Relaxed structures from a DFT study of these cases:
- (dimethylamino)trimethylsilane adsorbed on Cu(100), with half a layer of Cl in fourfold hollows (c(2×2))
- the reaction SiMe3(NMe2) → C5H14NSi* + H* (by C-H scission, on the surface's metal atoms; SiMe3(NMe2) = (dimethylamino)trimethylsilane) on Cu(100), with half a layer of Cl in fourfold hollows (c(2×2))
- the reaction SiMe3(NMe2) → C5H14NSi* + H* (by C-H scission, with the H going to the surface's Cl; SiMe3(NMe2) = (dimethylamino)trimethylsilane) on Cu(100), with half a layer of Cl in fourfold hollows (c(2×2))

They can include metastable forms and reference structures, such as a clean host or a free molecule. Learned potentials proposed many of the starting structures, and made any amorphous part.

A slab (C5Cl8Cu64H15NSi), relaxed in r2SCAN+rVV10 with the first 32 atoms held:
94
Lattice="10.07 0 0 0 10.07 0 0 0 27.5" pbc="T T F"
Cu 1.259 1.259 6
Cu 3.776 1.259 6
Cu 6.294 1.259 6
Cu 8.811 1.259 6
Cu 1.259 3.776 6
Cu 3.776 3.776 6
Cu 6.294 3.776 6
Cu 8.811 3.776 6
Cu 1.259 6.294 6
Cu 3.776 6.294 6
Cu 6.294 6.294 6
Cu 8.811 6.294 6
Cu 1.259 8.811 6
Cu 3.776 8.811 6
Cu 6.294 8.811 6
Cu 8.811 8.811 6
Cu 0 0 7.78
Cu 2.518 0 7.78
Cu 5.035 0 7.78
Cu 7.552 0 7.78
Cu 0 2.518 7.78
Cu 2.518 2.518 7.78
Cu 5.035 2.518 7.78
Cu 7.552 2.518 7.78
Cu 0 5.035 7.78
Cu 2.518 5.035 7.78
Cu 5.035 5.035 7.78
Cu 7.552 5.035 7.78
Cu 0 7.552 7.78
Cu 2.518 7.552 7.78
Cu 5.035 7.552 7.78
Cu 7.552 7.552 7.78
Cu 1.26 1.26 9.578
Cu 3.777 1.259 9.572
Cu 6.293 1.259 9.58
Cu 8.811 1.261 9.57
Cu 1.258 3.777 9.572
Cu 3.776 3.776 9.579
Cu 6.294 3.775 9.572
Cu 8.811 3.776 9.581
Cu 1.26 6.293 9.581
Cu 3.775 6.294 9.572
Cu 6.293 6.293 9.579
Cu 8.812 6.291 9.569
Cu 1.262 8.811 9.57
Cu 3.776 8.812 9.581
Cu 6.292 8.812 9.569
Cu 8.812 8.811 9.574
Cu 0.002 0.001 11.355
Cu 2.519 0 11.364
Cu 5.036 0 11.366
Cu 7.552 0.001 11.356
Cu -0.001 2.518 11.364
Cu 2.519 2.519 11.361
Cu 5.036 2.517 11.365
Cu 7.553 2.516 11.367
Cu 2.516 5.036 11.365
Cu 5.033 5.034 11.36
Cu 7.552 5.034 11.363
Cu 10.069 5.036 11.366
Cu 0.002 7.552 11.356
Cu 2.518 7.554 11.367
Cu 5.035 7.553 11.362
Cu 7.552 7.551 11.352
Cl 1.267 1.265 13.017
Cl 6.296 1.257 13.031
Cl 3.775 3.776 13.023
Cl 8.811 3.785 13.028
Cl 1.255 6.297 13.031
Cl 6.285 6.286 13.022
Cl 3.786 8.811 13.028
Cl 8.807 8.808 12.995
H 8.85 1.155 14.831
H 1.158 8.838 14.836
H 8.334 6.61 15.094
H 6.602 8.349 15.104
C 9.109 1.217 15.89
C 1.218 9.096 15.896
H 9.932 1.931 15.986
H 9.807 6.853 16.04
C 8.732 7.033 16.027
C 7.032 8.739 16.037
H 1.939 9.912 15.995
N 8.444 8.446 16.113
H 6.857 9.815 16.057
H 8.253 1.638 16.422
H 1.629 8.235 16.429
Si 9.631 9.629 16.577
H 8.277 6.47 16.857
H 6.472 8.283 16.867
C 9.768 9.774 18.442
H 0.437 0.458 18.725
H 0.003 8.826 18.892
H 8.813 10.062 18.887

A slab (C5Cl8Cu64H15NSi), relaxed in r2SCAN+rVV10 with the first 32 atoms held:
94
Lattice="10.07 0 0 0 10.07 0 0 0 27.5" pbc="T T F"
Cu 1.259 1.259 6
Cu 3.776 1.259 6
Cu 6.294 1.259 6
Cu 8.811 1.259 6
Cu 1.259 3.776 6
Cu 3.776 3.776 6
Cu 6.294 3.776 6
Cu 8.811 3.776 6
Cu 1.259 6.294 6
Cu 3.776 6.294 6
Cu 6.294 6.294 6
Cu 8.811 6.294 6
Cu 1.259 8.811 6
Cu 3.776 8.811 6
Cu 6.294 8.811 6
Cu 8.811 8.811 6
Cu 0 0 7.78
Cu 2.518 0 7.78
Cu 5.035 0 7.78
Cu 7.552 0 7.78
Cu 0 2.518 7.78
Cu 2.518 2.518 7.78
Cu 5.035 2.518 7.78
Cu 7.552 2.518 7.78
Cu 0 5.035 7.78
Cu 2.518 5.035 7.78
Cu 5.035 5.035 7.78
Cu 7.552 5.035 7.78
Cu 0 7.552 7.78
Cu 2.518 7.552 7.78
Cu 5.035 7.552 7.78
Cu 7.552 7.552 7.78
Cu 1.26 1.259 9.581
Cu 3.774 1.259 9.571
Cu 6.293 1.259 9.575
Cu 8.814 1.259 9.569
Cu 1.257 3.776 9.573
Cu 3.775 3.777 9.579
Cu 6.294 3.779 9.571
Cu 8.812 3.777 9.581
Cu 1.259 6.293 9.579
Cu 3.777 6.295 9.572
Cu 6.294 6.293 9.582
Cu 8.81 6.292 9.573
Cu 1.26 8.812 9.572
Cu 3.776 8.811 9.581
Cu 6.293 8.809 9.57
Cu 8.813 8.81 9.578
Cu 0.001 0 11.363
Cu 2.519 0.001 11.369
Cu 5.034 -0.001 11.358
Cu 2.517 2.516 11.365
Cu 5.034 2.518 11.357
Cu 7.553 2.519 11.356
Cu 10.069 2.517 11.367
Cu 2.515 5.037 11.36
Cu 5.036 5.036 11.365
Cu 7.552 5.034 11.368
Cu 10.068 5.034 11.367
Cu 0.001 7.551 11.36
Cu 2.518 7.554 11.365
Cu 5.036 7.553 11.366
Cu 7.553 7.552 11.364
Cu 7.555 10.068 11.352
Cl 1.249 1.258 13.027
Cl 6.302 1.255 12.995
Cl 3.768 3.787 13.016
Cl 8.806 3.773 13.033
Cl 1.257 6.293 13.023
Cl 6.295 6.302 13.03
Cl 3.78 8.808 13.031
Cl 8.819 8.804 13.022
H 3.875 1.283 14.695
H 6.211 3.657 14.914
H 8.461 0.789 15.12
H 6.782 9.053 15.16
C 3.763 1.454 15.767
H 3.012 2.237 15.898
C 8.014 1.186 16.043
H 8.157 2.266 16.043
C 5.896 3.674 15.959
H 5.055 4.368 16.036
N 6.612 0.848 16.115
H 5.308 9.274 16.109
C 6.375 9.493 16.081
H 3.358 0.541 16.21
Si 5.372 1.984 16.556
H 6.715 4.088 16.553
H 8.581 0.761 16.884
H 6.856 8.979 16.926
C 5.126 2.041 18.414
H 4.343 2.753 18.687
H 4.832 1.062 18.801
H 6.043 2.34 18.927

A slab (C5Cl8Cu64H15NSi), relaxed in r2SCAN+rVV10 with the first 32 atoms held:
94
Lattice="10.07 0 0 0 10.07 0 0 0 27.5" pbc="T T F"
Cu 1.259 1.259 6
Cu 3.776 1.259 6
Cu 6.294 1.259 6
Cu 8.811 1.259 6
Cu 1.259 3.776 6
Cu 3.776 3.776 6
Cu 6.294 3.776 6
Cu 8.811 3.776 6
Cu 1.259 6.294 6
Cu 3.776 6.294 6
Cu 6.294 6.294 6
Cu 8.811 6.294 6
Cu 1.259 8.811 6
Cu 3.776 8.811 6
Cu 6.294 8.811 6
Cu 8.811 8.811 6
Cu 0 0 7.78
Cu 2.518 0 7.78
Cu 5.035 0 7.78
Cu 7.552 0 7.78
Cu 0 2.518 7.78
Cu 2.518 2.518 7.78
Cu 5.035 2.518 7.78
Cu 7.552 2.518 7.78
Cu 0 5.035 7.78
Cu 2.518 5.035 7.78
Cu 5.035 5.035 7.78
Cu 7.552 5.035 7.78
Cu 0 7.552 7.78
Cu 2.518 7.552 7.78
Cu 5.035 7.552 7.78
Cu 7.552 7.552 7.78
Cu 1.26 1.259 9.58
Cu 3.777 1.259 9.572
Cu 6.294 1.26 9.581
Cu 8.811 1.26 9.571
Cu 1.259 3.775 9.572
Cu 3.776 3.776 9.581
Cu 6.293 3.777 9.573
Cu 8.811 3.776 9.58
Cu 1.26 6.293 9.578
Cu 3.776 6.293 9.572
Cu 6.293 6.293 9.58
Cu 8.809 6.293 9.569
Cu 1.261 8.811 9.569
Cu 3.777 8.811 9.579
Cu 6.293 8.812 9.571
Cu 8.811 8.812 9.577
Cu 0.003 0.002 11.359
Cu 2.519 -0.001 11.364
Cu 5.036 0 11.364
Cu 7.553 0.001 11.363
Cu 0 2.518 11.365
Cu 2.519 2.517 11.365
Cu 5.036 2.517 11.365
Cu 7.553 2.518 11.364
Cu 2.518 5.033 11.365
Cu 5.034 5.036 11.365
Cu 7.549 5.036 11.365
Cu 10.066 5.032 11.359
Cu 2.518 7.55 11.362
Cu 0.001 7.552 11.354
Cu 5.034 7.553 11.363
Cu 7.553 7.555 11.359
Cl 6.296 1.248 13.031
Cl 1.264 1.267 13.026
Cl 3.79 3.771 13.027
Cl 8.798 3.776 13.025
Cl 1.235 6.282 13.008
Cl 6.298 6.315 13.024
Cl 3.765 8.807 13.016
Cl 8.838 8.814 13.013
H 3.676 6.18 14.764
H 7.023 9.322 15.195
H 4.83 0.153 15.476
H 6.524 5.38 15.739
C 3.37 6.36 15.797
H 2.595 7.13 15.779
H 7.435 7.73 15.842
C 6.877 8.644 16.044
H 2.911 5.442 16.175
N 5.471 8.363 16.216
C 4.672 9.564 16.338
H 3.609 9.32 16.379
C 6.167 5.554 16.756
Si 4.839 6.862 16.831
H 7.321 9.132 16.927
H 5.753 4.612 17.125
H 4.924 0.07 17.243
H 7.027 5.8 17.382
C 4.275 7.08 18.607
H 3.505 7.851 18.69
H 3.852 6.152 18.999
H 5.105 7.369 19.256

A slab (C5Cl8Cu64H15NSi), relaxed in r2SCAN+rVV10 with the first 32 atoms held:
94
Lattice="10.07 0 0 0 10.07 0 0 0 27.5" pbc="T T F"
Cu 1.259 1.259 6
Cu 3.776 1.259 6
Cu 6.294 1.259 6
Cu 8.811 1.259 6
Cu 1.259 3.776 6
Cu 3.776 3.776 6
Cu 6.294 3.776 6
Cu 8.811 3.776 6
Cu 1.259 6.294 6
Cu 3.776 6.294 6
Cu 6.294 6.294 6
Cu 8.811 6.294 6
Cu 1.259 8.811 6
Cu 3.776 8.811 6
Cu 6.294 8.811 6
Cu 8.811 8.811 6
Cu 0 0 7.78
Cu 2.518 0 7.78
Cu 5.035 0 7.78
Cu 7.552 0 7.78
Cu 0 2.518 7.78
Cu 2.518 2.518 7.78
Cu 5.035 2.518 7.78
Cu 7.552 2.518 7.78
Cu 0 5.035 7.78
Cu 2.518 5.035 7.78
Cu 5.035 5.035 7.78
Cu 7.552 5.035 7.78
Cu 0 7.552 7.78
Cu 2.518 7.552 7.78
Cu 5.035 7.552 7.78
Cu 7.552 7.552 7.78
Cu 1.259 1.258 9.579
Cu 3.775 1.26 9.571
Cu 6.293 1.26 9.578
Cu 8.811 1.26 9.571
Cu 1.258 3.776 9.571
Cu 3.777 3.778 9.581
Cu 6.293 3.777 9.573
Cu 8.809 3.777 9.58
Cu 1.259 6.293 9.58
Cu 3.777 6.294 9.573
Cu 6.294 6.293 9.581
Cu 8.811 6.294 9.573
Cu 1.259 8.81 9.572
Cu 3.777 8.812 9.579
Cu 6.295 8.81 9.571
Cu 8.813 8.81 9.579
Cu 5.036 0.001 11.359
Cu 7.553 0.001 11.358
Cu 2.518 2.521 11.362
Cu 5.034 2.52 11.362
Cu 7.553 2.517 11.366
Cu 10.067 2.518 11.36
Cu 2.516 5.037 11.364
Cu 5.033 5.036 11.368
Cu 7.551 5.035 11.366
Cu 10.067 5.034 11.363
Cu 0.002 7.552 11.366
Cu 2.518 7.553 11.364
Cu 5.038 7.553 11.362
Cu 7.556 7.552 11.363
Cu 2.518 10.066 11.36
Cu 10.068 10.069 11.361
Cl 1.261 1.26 13.013
Cl 6.273 1.266 13.012
Cl 3.768 3.779 13.026
Cl 8.816 3.778 13.024
Cl 1.256 6.289 13.027
Cl 6.3 6.291 13.026
Cl 3.792 8.806 13.02
Cl 8.807 8.815 13.025
H 1.315 8.738 14.671
H 8.822 1.283 14.764
H 9.32 7.705 15.666
C 1.596 8.997 15.703
H 2.234 9.879 15.666
H 7.681 0.444 15.811
C 8.473 1.197 15.796
H 1.537 2.108 15.767
H 8.026 2.155 16.076
H 2.192 8.159 16.089
N 0.44 9.224 16.536
C 9.669 8.053 16.649
C 1.19 1.979 16.794
Si 9.883 0.728 16.935
H 0.825 2.952 17.136
H 0.147 7.223 17.113
H 8.791 8.261 17.263
H 2.05 1.713 17.412
C 9.243 0.685 18.691
H 8.439 10.029 18.825
H 8.838 1.662 18.967
H 10.038 0.438 19.397

A slab (C5Cl8Cu64H15NSi), relaxed in r2SCAN+rVV10 with the first 32 atoms held:
94
Lattice="10.07 0 0 0 10.07 0 0 0 27.5" pbc="T T F"
Cu 1.259 1.259 6
Cu 3.776 1.259 6
Cu 6.294 1.259 6
Cu 8.811 1.259 6
Cu 1.259 3.776 6
Cu 3.776 3.776 6
Cu 6.294 3.776 6
Cu 8.811 3.776 6
Cu 1.259 6.294 6
Cu 3.776 6.294 6
Cu 6.294 6.294 6
Cu 8.811 6.294 6
Cu 1.259 8.811 6
Cu 3.776 8.811 6
Cu 6.294 8.811 6
Cu 8.811 8.811 6
Cu 0 0 7.78
Cu 2.518 0 7.78
Cu 5.035 0 7.78
Cu 7.552 0 7.78
Cu 0 2.518 7.78
Cu 2.518 2.518 7.78
Cu 5.035 2.518 7.78
Cu 7.552 2.518 7.78
Cu 0 5.035 7.78
Cu 2.518 5.035 7.78
Cu 5.035 5.035 7.78
Cu 7.552 5.035 7.78
Cu 0 7.552 7.78
Cu 2.518 7.552 7.78
Cu 5.035 7.552 7.78
Cu 7.552 7.552 7.78
Cu 1.259 1.26 9.58
Cu 3.776 1.258 9.57
Cu 6.294 1.259 9.579
Cu 8.812 1.259 9.571
Cu 1.259 3.777 9.573
Cu 3.775 3.775 9.579
Cu 6.295 3.775 9.568
Cu 8.814 3.776 9.58
Cu 1.259 6.294 9.582
Cu 3.774 6.293 9.57
Cu 6.294 6.294 9.574
Cu 8.814 6.294 9.57
Cu 1.258 8.811 9.571
Cu 3.774 8.811 9.578
Cu 6.293 8.813 9.569
Cu 8.811 8.812 9.579
Cu 0.001 0.001 11.363
Cu 2.517 0.001 11.363
Cu 5.034 -0.001 11.36
Cu 7.553 0 11.364
Cu 0.001 2.518 11.366
Cu 2.518 2.516 11.364
Cu 5.033 2.518 11.36
Cu 7.554 2.519 11.361
Cu 0.003 5.037 11.368
Cu 2.519 5.034 11.368
Cu 5.034 5.032 11.353
Cu 7.557 5.033 11.354
Cu -0.001 7.554 11.365
Cu 2.515 7.552 11.365
Cu 5.032 7.553 11.355
Cu 7.552 7.555 11.355
Cl 1.259 1.257 13.025
Cl 6.295 1.261 13.015
Cl 3.781 3.776 13.026
Cl 8.808 3.778 13.025
Cl 1.26 6.295 13.028
Cl 6.294 6.287 12.988
Cl 3.779 8.811 13.017
Cl 8.808 8.809 13.022
H 4.433 6.704 15.063
H 8.027 6.753 15.171
H 5.016 0.508 15.526
H 7.446 0.477 15.557
C 4.621 6.494 16.117
H 4.115 9.182 16.124
H 4.706 5.41 16.228
H 7.611 5.388 16.203
C 7.743 6.473 16.187
N 6.203 8.966 16.161
H 8.296 9.124 16.166
C 7.414 9.749 16.308
C 5.011 9.783 16.281
H 3.741 6.808 16.684
Si 6.174 7.323 16.749
H 8.582 6.706 16.848
H 4.933 0.198 17.268
H 7.486 0.158 17.298
C 6.128 7.281 18.625
H 6.119 6.253 18.996
H 5.235 7.778 19.014
H 7.001 7.778 19.055

A slab (C5Cl8Cu64H15NSi), relaxed in r2SCAN+rVV10 with the first 32 atoms held:
94
Lattice="10.07 0 0 0 10.07 0 0 0 27.5" pbc="T T F"
Cu 1.259 1.259 6
Cu 3.776 1.259 6
Cu 6.294 1.259 6
Cu 8.811 1.259 6
Cu 1.259 3.776 6
Cu 3.776 3.776 6
Cu 6.294 3.776 6
Cu 8.811 3.776 6
Cu 1.259 6.294 6
Cu 3.776 6.294 6
Cu 6.294 6.294 6
Cu 8.811 6.294 6
Cu 1.259 8.811 6
Cu 3.776 8.811 6
Cu 6.294 8.811 6
Cu 8.811 8.811 6
Cu 0 0 7.78
Cu 2.518 0 7.78
Cu 5.035 0 7.78
Cu 7.552 0 7.78
Cu 0 2.518 7.78
Cu 2.518 2.518 7.78
Cu 5.035 2.518 7.78
Cu 7.552 2.518 7.78
Cu 0 5.035 7.78
Cu 2.518 5.035 7.78
Cu 5.035 5.035 7.78
Cu 7.552 5.035 7.78
Cu 0 7.552 7.78
Cu 2.518 7.552 7.78
Cu 5.035 7.552 7.78
Cu 7.552 7.552 7.78
Cu 1.258 1.259 9.58
Cu 3.776 1.259 9.571
Cu 6.294 1.259 9.58
Cu 8.811 1.259 9.572
Cu 1.259 3.777 9.572
Cu 3.776 3.776 9.581
Cu 6.293 3.776 9.572
Cu 8.812 3.776 9.58
Cu 1.259 6.294 9.58
Cu 3.777 6.293 9.572
Cu 6.294 6.293 9.579
Cu 8.812 6.293 9.571
Cu 1.258 8.812 9.571
Cu 3.776 8.811 9.579
Cu 6.293 8.811 9.571
Cu 8.812 8.812 9.578
Cu 0 0.001 11.365
Cu 2.515 0.001 11.362
Cu 5.035 0.001 11.36
Cu 7.551 0.001 11.363
Cu 0 2.517 11.364
Cu 2.517 2.518 11.363
Cu 5.035 2.517 11.364
Cu 7.552 2.517 11.366
Cu 0.001 5.035 11.363
Cu 2.519 5.035 11.364
Cu 5.035 5.035 11.365
Cu 7.555 5.033 11.361
Cu 0.001 7.554 11.363
Cu 2.517 7.552 11.361
Cu 5.035 7.55 11.362
Cu 7.554 7.553 11.359
Cl 1.261 1.263 13.024
Cl 6.289 1.257 13.026
Cl 3.776 3.767 13.026
Cl 8.814 3.775 13.024
Cl 1.256 6.293 13.022
Cl 6.31 6.29 13.018
Cl 3.779 8.814 13.018
Cl 8.797 8.815 13.013
H 3.84 6.215 14.653
H 1.321 8.812 14.759
H 1.79 5.14 15.649
C 4.129 6.445 15.69
H 4.768 7.327 15.672
H 0.155 7.969 15.777
C 0.956 8.714 15.784
H 4.084 9.62 15.826
H 4.727 5.597 16.048
H 0.514 9.672 16.072
N 2.979 6.652 16.537
C 2.148 5.472 16.635
C 3.724 9.47 16.846
Si 2.342 8.22 16.942
H 2.708 4.638 17.075
H 3.359 0.366 17.205
H 1.276 5.66 17.263
H 4.574 9.186 17.47
C 1.661 8.15 18.682
H 0.831 7.448 18.778
H 1.283 9.134 18.973
H 2.432 7.86 19.399

A slab (C5Cl8Cu64H15NSi), relaxed in r2SCAN+rVV10 with the first 32 atoms held:
94
Lattice="10.07 0 0 0 10.07 0 0 0 27.5" pbc="T T F"
Cu 1.259 1.259 6
Cu 3.776 1.259 6
Cu 6.294 1.259 6
Cu 8.811 1.259 6
Cu 1.259 3.776 6
Cu 3.776 3.776 6
Cu 6.294 3.776 6
Cu 8.811 3.776 6
Cu 1.259 6.294 6
Cu 3.776 6.294 6
Cu 6.294 6.294 6
Cu 8.811 6.294 6
Cu 1.259 8.811 6
Cu 3.776 8.811 6
Cu 6.294 8.811 6
Cu 8.811 8.811 6
Cu 0 0 7.78
Cu 2.518 0 7.78
Cu 5.035 0 7.78
Cu 7.552 0 7.78
Cu 0 2.518 7.78
Cu 2.518 2.518 7.78
Cu 5.035 2.518 7.78
Cu 7.552 2.518 7.78
Cu 0 5.035 7.78
Cu 2.518 5.035 7.78
Cu 5.035 5.035 7.78
Cu 7.552 5.035 7.78
Cu 0 7.552 7.78
Cu 2.518 7.552 7.78
Cu 5.035 7.552 7.78
Cu 7.552 7.552 7.78
Cu 6.289 1.235 9.573
Cu 1.265 1.252 9.572
Cu 3.779 1.262 9.581
Cu 8.808 1.253 9.572
Cu 1.264 3.777 9.575
Cu 3.756 3.775 9.574
Cu 6.287 3.776 9.566
Cu 8.833 3.776 9.562
Cu 1.265 6.3 9.575
Cu 3.777 6.29 9.58
Cu 6.288 6.319 9.571
Cu 8.809 6.298 9.572
Cu 1.257 8.81 9.577
Cu 3.775 8.812 9.575
Cu 6.294 8.813 9.581
Cu 8.811 8.812 9.58
Cu 0.008 2.512 11.334
Cu 0.006 5.038 11.339
Cu 2.516 0.002 11.362
Cu 5.033 0 11.371
Cu 2.519 2.519 11.37
Cu 5.011 2.493 11.394
Cu 7.569 2.486 11.354
H 6.292 3.78 11.371
Cu 2.517 5.033 11.371
Cu 5.008 5.06 11.387
Cu 7.57 5.068 11.35
Cu 2.514 7.549 11.364
Cu 5.03 7.555 11.364
Cu 7.553 7.557 11.367
Cu 10.068 7.552 11.366
Cu 7.551 10.068 11.374
Cu 10.068 10.069 11.364
Cl 3.747 8.805 13.043
Cl 6.297 1.208 13.121
Cl 1.252 1.267 13.064
Cl 8.815 3.747 13.077
Cl 3.752 3.787 13.11
Cl 1.221 6.275 13.077
Cl 6.298 6.365 13.116
Cl 8.828 8.814 13.076
H 1.165 3.728 14.819
H 6.737 4.536 14.861
H 9.148 1.367 15.138
H 9.382 5.975 15.241
H 7.271 2.789 15.261
C 7.44 3.856 15.334
H 7.746 6.302 15.845
C 1.223 3.782 15.908
C 8.668 5.757 16.042
N 8.406 4.313 16.062
C 9.244 1.483 16.22
H 2.043 3.128 16.217
H 1.49 4.805 16.18
H 10.039 0.802 16.536
H 8.317 1.149 16.693
Si 9.722 3.207 16.696
H 9.093 6.068 16.995
C 9.718 3.462 18.542
H 9.932 4.496 18.816
H 0.422 2.839 18.998
H 8.761 3.181 18.985

A slab (C5Cl8Cu64H15NSi), relaxed in r2SCAN+rVV10 with the first 32 atoms held:
94
Lattice="10.07 0 0 0 10.07 0 0 0 27.5" pbc="T T F"
Cu 1.259 1.259 6
Cu 3.776 1.259 6
Cu 6.294 1.259 6
Cu 8.811 1.259 6
Cu 1.259 3.776 6
Cu 3.776 3.776 6
Cu 6.294 3.776 6
Cu 8.811 3.776 6
Cu 1.259 6.294 6
Cu 3.776 6.294 6
Cu 6.294 6.294 6
Cu 8.811 6.294 6
Cu 1.259 8.811 6
Cu 3.776 8.811 6
Cu 6.294 8.811 6
Cu 8.811 8.811 6
Cu 0 0 7.78
Cu 2.518 0 7.78
Cu 5.035 0 7.78
Cu 7.552 0 7.78
Cu 0 2.518 7.78
Cu 2.518 2.518 7.78
Cu 5.035 2.518 7.78
Cu 7.552 2.518 7.78
Cu 0 5.035 7.78
Cu 2.518 5.035 7.78
Cu 5.035 5.035 7.78
Cu 7.552 5.035 7.78
Cu 0 7.552 7.78
Cu 2.518 7.552 7.78
Cu 5.035 7.552 7.78
Cu 7.552 7.552 7.78
Cu 1.26 1.258 9.591
Cu 3.772 1.261 9.584
Cu 6.3 1.261 9.56
Cu 8.822 1.258 9.585
Cu 1.264 3.761 9.566
Cu 3.782 3.763 9.576
Cu 6.293 3.782 9.582
Cu 8.8 3.762 9.568
Cu 1.262 6.294 9.602
Cu 3.785 6.294 9.569
Cu 6.286 6.293 9.592
Cu 8.794 6.294 9.559
Cu 1.262 8.826 9.567
Cu 3.783 8.825 9.575
Cu 6.295 8.806 9.581
Cu 8.801 8.824 9.57
Cu 5.042 0.003 11.349
Cu 0.016 5.052 11.302
Cu 2.48 5.06 11.34
Cu 0.016 7.528 11.309
Cu 2.483 7.525 11.337
Cu 7.557 0 11.356
Cu 0.004 2.521 11.369
Cu 2.531 2.528 11.377
Cu 5.04 2.518 11.354
Cu 7.556 2.517 11.357
Cu 5.027 5.029 11.361
Cu 7.556 5.032 11.359
Cu 5.028 7.562 11.358
Cu 7.558 7.561 11.363
Cu 0.002 10.065 11.373
Cu 2.531 10.064 11.372
Cl 6.268 1.249 13.044
Cl 1.322 1.272 13.082
Cl 8.911 3.857 13.078
Cl 3.681 4.005 13.095
Cl 6.391 6.311 13.114
Cl 3.648 8.61 13.094
Cl 8.972 8.709 13.084
H 0.307 5.911 13.764
H 1.046 7.554 14.277
C 0.962 6.483 14.413
H 1.075 3.989 14.65
H 7.588 6.341 14.96
H 4.647 6.898 15.192
N 1.611 5.9 15.358
H 2.401 9.055 15.479
C 1.446 4.455 15.56
H 2.408 4.017 15.82
H 4.608 5.414 16.144
Cl 8.213 6.347 16.108
C 4.388 6.484 16.168
H 0.735 4.293 16.371
C 2.119 8.608 16.434
Si 2.622 6.831 16.575
H 1.043 8.732 16.574
H 5.047 6.941 16.911
H 2.624 9.176 17.22
C 2.098 6.113 18.21
H 2.391 5.069 18.323
H 1.017 6.186 18.353
H 2.577 6.677 19.015
